Relaxed structures: In0.25Ga0.75As/GaAs0.5625Sb0.4375 on GaAs(001)

Each layer is strained to the substrate's lattice, and an alloy is one quasirandom cell.

A superlattice of the two layers (As39Ga41In7Sb9), relaxed in r2SCAN:
96
Lattice="7.9917 0 0 0 7.9917 0 0 0 35.666" pbc="T T T"
In 7.936 0.002 0.621
Ga 4.055 0.085 0.705
Ga 4.014 3.926 0.739
Ga 7.962 3.986 0.655
As 1.97 3.978 2.038
As 2.073 0.017 2.073
As 6.008 3.974 2.191
As 5.927 0.027 2.275
Ga 5.978 5.979 3.639
In 1.985 2.005 3.698
Ga 5.996 2.017 3.708
In 2.009 5.985 3.661
As 4.08 2.007 5.22
As 7.898 1.997 5.238
As 4.102 5.985 5.181
As 7.882 5.996 5.164
Ga 4.041 4.013 6.602
Ga 7.937 4.022 6.616
Ga 4.045 7.975 6.607
Ga 7.938 7.967 6.619
As 2.009 4.084 7.949
As 2 7.902 7.968
As 5.988 -0.001 8.098
As 5.973 3.999 8.08
In 2.02 2.009 9.505
Ga 5.974 2.009 9.501
Ga 2.02 5.98 9.483
Ga 5.979 5.985 9.494
As 7.981 5.917 10.872
As 7.882 2.081 10.97
As 4.018 6 10.953
As 4.108 1.988 11.055
Ga 4.055 4.022 12.413
Ga 7.919 4.024 12.41
Ga 4.058 7.964 12.447
In 7.937 7.967 12.458
As 1.991 4.007 13.695
As 2.103 7.982 13.856
As 5.983 4.027 13.957
As 5.897 7.969 14.068
Ga 5.959 2.026 15.421
In 2.033 2.059 15.381
In 2.011 5.933 15.411
Ga 5.971 5.971 15.48
As 7.914 2.028 16.883
As 4.075 2.043 16.975
As 4.063 5.946 16.993
As 7.916 5.968 16.953
Ga 0.03 0.031 18.277
Ga 3.95 0 18.322
Ga 7.947 3.966 18.38
Ga 4.041 3.992 18.456
As 1.974 0.022 19.748
As 1.974 3.975 19.777
Sb 6.007 0.006 19.884
As 6.022 3.965 19.907
Ga 1.989 1.997 21.233
Ga 1.939 5.998 21.153
Ga 5.996 2.067 21.437
Ga 6.096 5.896 21.368
As 0.091 5.979 22.749
As 0.063 2.009 22.755
As 3.927 2.015 22.757
Sb 3.947 5.982 22.798
Ga 0.088 0 24.163
Ga 0.106 3.993 24.184
Ga 3.897 0.118 24.282
Ga 3.883 3.882 24.305
As 1.953 0.037 25.741
Sb 6.028 0.044 25.757
As 1.954 3.956 25.752
Sb 6.027 3.957 25.765
Ga 1.987 5.984 27.107
Ga 1.911 2.007 27.225
Ga 5.986 6.002 27.323
Ga 6.125 1.994 27.446
Sb 3.951 1.999 28.842
Sb 0.061 5.985 28.843
Sb 3.918 5.983 28.839
As 0.091 2.022 28.856
Ga 0.122 0.109 30.338
Ga 0.045 3.903 30.412
Ga 3.971 3.989 30.484
Ga 3.857 7.988 30.454
As 6.014 3.945 31.826
Sb 6.022 0.026 31.858
As 1.992 3.963 31.91
As 1.95 0.037 31.952
Ga 6.096 5.873 33.289
Ga 1.918 5.973 33.304
Ga 2.014 2.025 33.418
Ga 5.97 2.094 33.414
As 7.973 2.107 34.785
As 7.983 5.879 34.785
Sb 4.026 5.983 34.834
As 4.011 2.025 34.885
